Relaxed structures from a DFT study of gaseous SbH2(SiMe3); name: dihydrido(trimethylsilyl)antimony

They can include metastable forms and fragments. An ion may have rearranged or come apart. Learned potentials proposed many of the starting structures.

The neutral form of SbH2(SiMe3) (3 C, 11 H, 1 Sb and 1 Si atoms, singlet), relaxed in ωB97X-D3(BJ):
16
pbc="F F F"
Sb 1.516 0.594 -2.011
H 2.235 -0.948 -1.934
H 0.31 0.06 -3.09
C 1.145 0.199 1.537
Si 0.054 0.12 0.015
C -1.259 1.455 0.096
C -0.749 -1.566 -0.115
H 1.625 1.186 1.634
H 0.551 0.02 2.449
H 1.939 -0.563 1.497
H -1.91 1.305 0.974
H -0.807 2.456 0.176
H -1.896 1.441 -0.803
H -1.382 -1.765 0.767
H 0.011 -2.36 -0.179
H -1.382 -1.632 -1.014

The cation of SbH2(SiMe3) (3 C, 11 H, 1 Sb and 1 Si atoms, charge +1, doublet), relaxed in ωB97X-D3(BJ):
16
pbc="F F F"
Sb 2.235 -0.865 -0.193
H 2.546 -2.157 0.836
H 3.423 0.212 0.31
C -1.232 -1.403 -0.615
Si -0.232 0.063 -0.104
C -0.35 0.53 1.683
C -0.181 1.471 -1.296
H -1.013 -1.713 -1.647
H -1.088 -2.261 0.059
H -2.299 -1.122 -0.57
H 0.372 1.312 1.963
H -0.231 -0.334 2.354
H -1.363 0.94 1.848
H -1.174 1.954 -1.298
H 0.028 1.137 -2.323
H 0.556 2.235 -1.007

The anion of SbH2(SiMe3) (3 C, 11 H, 1 Sb and 1 Si atoms, charge -1, doublet), relaxed in ωB97X-D3(BJ):
16
pbc="F F F"
Sb 1.557 0.579 -2.109
H 2.636 -0.779 -1.347
H -0.127 0.643 -2.986
C 1.111 0.129 1.504
Si 0.125 0.112 -0.111
C -1.266 1.378 0.089
C -0.713 -1.584 -0.202
H 1.549 1.125 1.677
H 0.474 -0.13 2.369
H 1.94 -0.595 1.447
H -1.921 1.128 0.944
H -0.85 2.386 0.25
H -1.879 1.412 -0.826
H -1.347 -1.784 0.681
H 0.051 -2.376 -0.275
H -1.341 -1.642 -1.107

The neutral form of SbH(SiMe3) (3 C, 10 H, 1 Sb and 1 Si atoms, doublet), relaxed in ωB97X-D3(BJ):
15
pbc="F F F"
Sb -2.511 -1.168 -0.149
H -1.745 -2.695 -0.144
C -0.546 1.841 0.014
Si -0.253 -0.011 -0.013
C 0.78 -0.472 -1.507
C 0.631 -0.54 1.554
H -1.155 2.135 0.883
H 0.412 2.384 0.073
H -1.07 2.175 -0.895
H 1.763 0.027 -1.463
H 0.95 -1.559 -1.549
H 0.286 -0.169 -2.444
H 0.048 -0.278 2.45
H 0.798 -1.628 1.563
H 1.612 -0.042 1.627

The cation of SbH(SiMe3) (3 C, 10 H, 1 Sb and 1 Si atoms, charge +1, singlet), relaxed in ωB97X-D3(BJ):
15
pbc="F F F"
Sb -1.869 -1.325 -0.979
H -1.217 -2.658 -0.149
C -0.478 1.932 0.038
Si -0.413 0.113 0.311
C 0.285 -0.666 -1.566
C 0.647 -0.52 1.678
H -1.009 2.397 0.886
H 0.534 2.366 0.001
H -1.019 2.194 -0.883
H 1.142 -0.23 -0.994
H 0.677 -1.655 -1.839
H 0.155 -0.022 -2.443
H 0.128 -0.338 2.634
H 0.826 -1.601 1.592
H 1.611 0.013 1.714

The anion of SbH(SiMe3) (3 C, 10 H, 1 Sb and 1 Si atoms, charge -1, singlet), relaxed in ωB97X-D3(BJ):
15
pbc="F F F"
Sb -2.598 -1.167 -0.146
H -1.861 -2.723 -0.138
C -0.558 1.802 0.009
Si -0.363 -0.086 -0.019
C 0.806 -0.453 -1.472
C 0.665 -0.512 1.521
H -1.157 2.116 0.88
H 0.424 2.306 0.065
H -1.075 2.152 -0.899
H 1.78 0.057 -1.355
H 0.987 -1.538 -1.548
H 0.347 -0.128 -2.42
H 0.118 -0.225 2.434
H 0.839 -1.6 1.571
H 1.645 -0.001 1.516
